Relaxed structures from a DFT study of these cases:
- Ni (Fm-3m)
- pseudomorphic Ni on TiN(111), with a full layer of O in the places of the next N

They can include metastable forms and reference structures, such as a clean host or a free molecule. Learned potentials proposed many of the starting structures, and made any amorphous part.

Whole layers (N3NiO2Ti4, net moment 1.3 μB), relaxed in r2SCAN+rVV10 with the first 4 atoms held:
10
Lattice="2.5869 -1.4935 0 0 2.9871 0 0 0 31.2" pbc="T T F"
O 0 0 2
Ti 1.725 0 2.95
N 0.862 1.494 4.17
Ti 0 0 5.389
N 1.725 0 6.615
Ti 0.862 1.494 7.858
N 0 0 9.068
Ti 1.725 0 10.199
O 0.862 1.494 11.45
Ni 0 0 12.759

Whole layers (N3NiO2Ti4, net moment 1.1 μB), relaxed in r2SCAN+rVV10 with the first 4 atoms held:
10
Lattice="2.5869 -1.4935 0 0 2.9871 0 0 0 31.2" pbc="T T F"
O 0 0 2
Ti 1.725 0 2.95
N 0.862 1.494 4.17
Ti 0 0 5.389
N 1.724 0 6.612
Ti 0.862 1.494 7.837
N 0 0 9.059
Ti 1.724 0 10.245
O 0.862 1.494 11.308
Ni 0.862 1.494 13.235

Whole layers (N3NiO2Ti4, net moment 0.9 μB), relaxed in PBEsol with the first 4 atoms held:
10
Lattice="2.5869 -1.4935 0 0 2.9871 0 0 0 31.2" pbc="T T F"
O 0 0 2
Ti 1.725 0 2.95
N 0.862 1.494 4.17
Ti 0 0 5.389
N 1.725 0 6.6
Ti 0.862 1.493 7.814
N 0 0 9.023
Ti 1.725 0 10.204
O 0.863 1.493 11.267
Ni 0.863 1.492 13.118

Whole layers (N3NiO2Ti4, net moment 0.9 μB), relaxed in rev-vdW-DF2 with the first 4 atoms held:
10
Lattice="2.5869 -1.4935 0 0 2.9871 0 0 0 31.2" pbc="T T F"
O 0 0 2
Ti 1.725 0 2.95
N 0.862 1.494 4.17
Ti 0 0 5.389
N 1.725 0 6.618
Ti 0.862 1.493 7.845
N 0 0 9.065
Ti 1.725 0 10.26
O 0.862 1.493 11.338
Ni 0.863 1.492 13.224

Whole layers (N3NiO2Ti4, net moment 1 μB), relaxed in RPBE with the first 4 atoms held:
10
Lattice="2.5869 -1.4935 0 0 2.9871 0 0 0 31.2" pbc="T T F"
O 0 0 2
Ti 1.725 0 2.95
N 0.862 1.494 4.17
Ti 0 0 5.389
N 1.725 0 6.648
Ti 0.862 1.494 7.896
N 0 0 9.136
Ti 1.725 0 10.344
O 0.862 1.494 11.447
Ni 0.863 1.493 13.393

Whole layers (N3Ni2O2Ti4, net moment 1.8 μB), relaxed in r2SCAN+rVV10 with the first 4 atoms held:
11
Lattice="2.5869 -1.4935 0 0 2.9871 0 0 0 31.2" pbc="T T F"
O 0 0 2
Ti 1.725 0 2.95
N 0.862 1.494 4.17
Ti 0 0 5.389
N 1.725 0 6.612
Ti 0.863 1.494 7.839
N 2.586 1.493 9.062
Ti 1.724 -0.001 10.242
O 0.863 1.495 11.315
Ni 0.8 1.385 13.227
Ni 1.657 -0.117 14.76

Whole layers (N3Ni2O2Ti4, net moment 1.8 μB), relaxed in r2SCAN+rVV10 with the first 4 atoms held:
11
Lattice="2.5869 -1.4935 0 0 2.9871 0 0 0 31.2" pbc="T T F"
O 0 0 2
Ti 1.725 0 2.95
N 0.862 1.494 4.17
Ti 0 0 5.389
N 1.725 0 6.612
Ti 0.863 1.493 7.839
N 0 0.001 9.062
Ti 1.725 0.001 10.242
O 0.863 1.492 11.315
Ni 0.799 1.603 13.227
Ni 1.656 0.119 14.76

Whole layers (N3Ni2O2Ti4, net moment 1.8 μB), relaxed in r2SCAN+rVV10 with the first 4 atoms held:
11
Lattice="2.5869 -1.4935 0 0 2.9871 0 0 0 31.2" pbc="T T F"
O 0 0 2
Ti 1.725 0 2.95
N 0.862 1.494 4.17
Ti 0 0 5.389
N 1.724 0 6.612
Ti 0.861 1.494 7.839
N 2.586 -1.493 9.062
Ti 1.725 0 10.243
O 0.864 1.494 11.313
Ni 0.752 1.491 13.228
Ni 2.468 1.492 14.766

Whole layers (N3Ni2O2Ti4, net moment 1.8 μB), relaxed in r2SCAN+rVV10 with the first 4 atoms held:
11
Lattice="2.5869 -1.4935 0 0 2.9871 0 0 0 31.2" pbc="T T F"
O 0 0 2
Ti 1.725 0 2.95
N 0.862 1.494 4.17
Ti 0 0 5.389
N 1.724 0 6.612
Ti 0.863 1.495 7.839
N 0 0.001 9.062
Ti 1.724 0 10.243
O 0.861 1.493 11.313
Ni 0.92 1.599 13.229
Ni 0.063 0.114 14.765

Whole layers (N3Ni2O2Ti4, net moment 1.6 μB), relaxed in PBEsol with the first 4 atoms held:
11
Lattice="2.5869 -1.4935 0 0 2.9871 0 0 0 31.2" pbc="T T F"
O 0 0 2
Ti 1.725 0 2.95
N 0.862 1.494 4.17
Ti 0 0 5.389
N 1.725 0 6.597
Ti 0.863 1.494 7.809
N 0 0.001 9.025
Ti 1.725 0.001 10.201
O 0.863 1.494 11.262
Ni 0.864 1.497 13.15
Ni 1.726 0.003 14.684

Whole layers (N3Ni2O2Ti4, net moment 1.6 μB), relaxed in rev-vdW-DF2 with the first 4 atoms held:
11
Lattice="2.5869 -1.4935 0 0 2.9871 0 0 0 31.2" pbc="T T F"
O 0 0 2
Ti 1.725 0 2.95
N 0.862 1.494 4.17
Ti 0 0 5.389
N 1.725 0 6.615
Ti 0.862 1.494 7.84
N 0 0 9.067
Ti 1.725 0.001 10.257
O 0.863 1.494 11.331
Ni 0.863 1.495 13.249
Ni 1.726 0.002 14.827

Whole layers (N3Ni2O2Ti4, net moment 1.6 μB), relaxed in RPBE with the first 4 atoms held:
11
Lattice="2.5869 -1.4935 0 0 2.9871 0 0 0 31.2" pbc="T T F"
O 0 0 2
Ti 1.725 0 2.95
N 0.862 1.494 4.17
Ti 0 0 5.389
N 1.725 0 6.646
Ti 0.862 1.494 7.892
N 0 0 9.138
Ti 1.725 0 10.343
O 0.862 1.494 11.445
Ni 0.863 1.494 13.411
Ni 1.725 0.001 15.062

Whole layers (N3Ni3O2Ti4, net moment 2.8 μB), relaxed in r2SCAN+rVV10 with the first 4 atoms held:
12
Lattice="2.5869 -1.4935 0 0 2.9871 0 0 0 31.2" pbc="T T F"
O 0 0 2
Ti 1.725 0 2.95
N 0.862 1.494 4.17
Ti 0 0 5.389
N 1.725 0 6.612
Ti 0.862 1.493 7.838
N 0 0 9.061
Ti 1.726 0 10.243
O 0.863 1.493 11.312
Ni 0.847 1.491 13.227
Ni 1.69 -0.002 14.871
Ni 2.573 1.492 16.494

Whole layers (N3Ni3O2Ti4, net moment 2.6 μB), relaxed in r2SCAN+rVV10 with the first 4 atoms held:
12
Lattice="2.5869 -1.4935 0 0 2.9871 0 0 0 31.2" pbc="T T F"
O 0 0 2
Ti 1.725 0 2.95
N 0.862 1.494 4.17
Ti 0 0 5.389
N 1.725 0 6.612
Ti 0.863 1.494 7.838
N 0 0 9.061
Ti 1.725 0 10.244
O 0.863 1.494 11.311
Ni 0.864 1.494 13.221
Ni 1.726 0 14.856
Ni 0.864 1.494 16.377

Whole layers (N3Ni3O2Ti4, net moment 2.7 μB), relaxed in r2SCAN+rVV10 with the first 4 atoms held:
12
Lattice="2.5869 -1.4935 0 0 2.9871 0 0 0 31.2" pbc="T T F"
O 0 0 2
Ti 1.725 0 2.95
N 0.862 1.494 4.17
Ti 0 0 5.389
N 1.724 0 6.612
Ti 0.862 1.494 7.838
N 0 0 9.061
Ti 1.725 0 10.243
O 0.863 1.493 11.312
Ni 0.83 1.546 13.223
Ni 1.701 0.039 14.861
Ni 0.824 1.554 16.427

Whole layers (N3Ni3O2Ti4, net moment 2.7 μB), relaxed in r2SCAN+rVV10 with the first 4 atoms held:
12
Lattice="2.5869 -1.4935 0 0 2.9871 0 0 0 31.2" pbc="T T F"
O 0 0 2
Ti 1.725 0 2.95
N 0.862 1.494 4.17
Ti 0 0 5.389
N 1.725 0 6.612
Ti 0.862 1.493 7.838
N 0 0 9.061
Ti 1.725 0.001 10.243
O 0.862 1.494 11.311
Ni 0.834 1.444 13.223
Ni 1.705 -0.034 14.862
Ni 0.83 1.437 16.428

Whole layers (N3Ni3O2Ti4, net moment 2.7 μB), relaxed in r2SCAN+rVV10 with the first 4 atoms held:
12
Lattice="2.5869 -1.4935 0 0 2.9871 0 0 0 31.2" pbc="T T F"
O 0 0 2
Ti 1.725 0 2.95
N 0.862 1.494 4.17
Ti 0 0 5.389
N 1.725 0 6.612
Ti 0.862 1.493 7.838
N 0 0 9.06
Ti 1.725 0 10.244
O 0.862 1.494 11.309
Ni 0.892 1.442 13.222
Ni 0.021 2.951 14.862
Ni 0.894 1.438 16.427

Whole layers (N3Ni3O2Ti4, net moment 2.8 μB), relaxed in r2SCAN+rVV10 with the first 4 atoms held:
12
Lattice="2.5869 -1.4935 0 0 2.9871 0 0 0 31.2" pbc="T T F"
O 0 0 2
Ti 1.725 0 2.95
N 0.862 1.494 4.17
Ti 0 0 5.389
N 1.725 0 6.612
Ti 0.862 1.494 7.838
N 0 0 9.06
Ti 1.724 0 10.243
O 0.862 1.494 11.311
Ni 0.855 1.482 13.225
Ni 2.57 1.465 14.869
Ni 1.718 -0.011 16.493

Whole layers (N3Ni3O2Ti4, net moment 2.8 μB), relaxed in r2SCAN+rVV10 with the first 4 atoms held:
12
Lattice="2.5869 -1.4935 0 0 2.9871 0 0 0 31.2" pbc="T T F"
O 0 0 2
Ti 1.725 0 2.95
N 0.862 1.494 4.17
Ti 0 0 5.389
N 1.725 0 6.612
Ti 0.862 1.493 7.838
N 0 0 9.06
Ti 1.725 0 10.244
O 0.862 1.494 11.31
Ni 0.892 1.44 13.223
Ni 0.021 2.949 14.864
Ni 0.896 1.433 16.431

Whole layers (N3Ni3O2Ti4, net moment 2.8 μB), relaxed in r2SCAN+rVV10 with the first 4 atoms held:
12
Lattice="2.5869 -1.4935 0 0 2.9871 0 0 0 31.2" pbc="T T F"
O 0 0 2
Ti 1.725 0 2.95
N 0.862 1.494 4.17
Ti 0 0 5.389
N 1.725 0 6.612
Ti 0.862 1.494 7.838
N 0.001 0 9.06
Ti 1.726 0 10.244
O 0.864 1.494 11.31
Ni 0.802 1.494 13.223
Ni 2.544 1.493 14.863
Ni 0.791 1.494 16.432

Whole layers (N3Ni3O2Ti4, net moment 2.2 μB), relaxed in PBEsol with the first 4 atoms held:
12
Lattice="2.5869 -1.4935 0 0 2.9871 0 0 0 31.2" pbc="T T F"
O 0 0 2
Ti 1.725 0 2.95
N 0.862 1.494 4.17
Ti 0 0 5.389
N 1.725 0 6.598
Ti 0.862 1.494 7.81
N 0 0 9.023
Ti 1.725 0 10.202
O 0.862 1.494 11.263
Ni 0.862 1.494 13.139
Ni 1.724 0 14.743
Ni 0.862 1.494 16.294

Whole layers (N3Ni3O2Ti4, net moment 2.1 μB), relaxed in rev-vdW-DF2 with the first 4 atoms held:
12
Lattice="2.5869 -1.4935 0 0 2.9871 0 0 0 31.2" pbc="T T F"
O 0 0 2
Ti 1.725 0 2.95
N 0.862 1.494 4.17
Ti 0 0 5.389
N 1.724 0 6.617
Ti 0.862 1.494 7.842
N 2.586 -1.493 9.066
Ti 1.724 0.001 10.26
O 0.862 1.495 11.334
Ni 0.858 1.5 13.239
Ni 1.72 0.007 14.887
Ni 0.857 1.501 16.485

Whole layers (N3Ni3O2Ti4, net moment 2.3 μB), relaxed in RPBE with the first 4 atoms held:
12
Lattice="2.5869 -1.4935 0 0 2.9871 0 0 0 31.2" pbc="T T F"
O 0 0 2
Ti 1.725 0 2.95
N 0.862 1.494 4.17
Ti 0 0 5.389
N 1.725 0 6.647
Ti 0.862 1.494 7.893
N 0 0 9.137
Ti 1.724 0 10.344
O 0.862 1.494 11.446
Ni 0.863 1.493 13.402
Ni 1.725 -0.001 15.135
Ni 0.863 1.493 16.811
